Relaxed structures: MgAgCl3

In MgAgCl3, every Cl atom was replaced by F, Br or I. Each began in the structure of MgAgCl3, and the atoms and the lattice relaxed within its symmetry.

MgAgF3 (R-3), relaxed in r2SCAN:
{"group": "R-3", "cell": {"a": 5.291, "c": 16.503}, "sites": [["Ag", "6c", 0, 0, 0.1444], ["F", "18f", 0.0094, 0.6221, 0.933], ["Mg", "6c", 0, 0, 0.3389]]}

MgAgF3 (R-3), relaxed in PBEsol:
{"group": "R-3", "cell": {"a": 5.3, "c": 16.445}, "sites": [["Ag", "6c", 0, 0, 0.1449], ["F", "18f", 0.0098, 0.3854, 0.9327], ["Mg", "6c", 0, 0, 0.3391]]}

MgAgBr3 (R-3), relaxed in PBEsol:
{"group": "R-3", "cell": {"a": 6.895, "c": 19.293}, "sites": [["Ag", "6c", 0, 0, 0.0746], ["Br", "18f", 0.0024, 0.3745, 0.9189], ["Mg", "6c", 0, 0, 0.3343]]}

MgAgI3 (R-3), relaxed in PBEsol:
{"group": "R-3", "cell": {"a": 7.404, "c": 21.023}, "sites": [["Ag", "6c", 0, 0, 0.069], ["I", "18f", 0.0017, 0.366, 0.9183], ["Mg", "6c", 0, 0, 0.3339]]}

MgAgI3 (R-3), relaxed in r2SCAN+D3(BJ):
{"group": "R-3", "cell": {"a": 7.474, "c": 20.653}, "sites": [["Ag", "6c", 0, 0, 0.0716], ["I", "18f", 0.0026, 0.368, 0.9172], ["Mg", "6c", 0, 0, 0.3343]]}

MgAgBr3 (R-3), held on the lattice of MgAgCl3, relaxed in r2SCAN:
{"group": "R-3", "cell": {"a": 6.522, "c": 18.18}, "sites": [["Ag", "6c", 0, 0, 0.0803], ["Br", "18f", 0.0042, 0.3889, 0.9119], ["Mg", "6c", 0, 0, 0.3351]]}

MgAgBr3 (R-3), held on the lattice of MgAgCl3, relaxed in PBEsol:
{"group": "R-3", "cell": {"a": 6.49, "c": 17.745}, "sites": [["Ag", "6c", 0, 0, 0.08], ["Br", "18f", 0.0055, 0.6181, 0.9102], ["Mg", "6c", 0, 0, 0.3357]]}
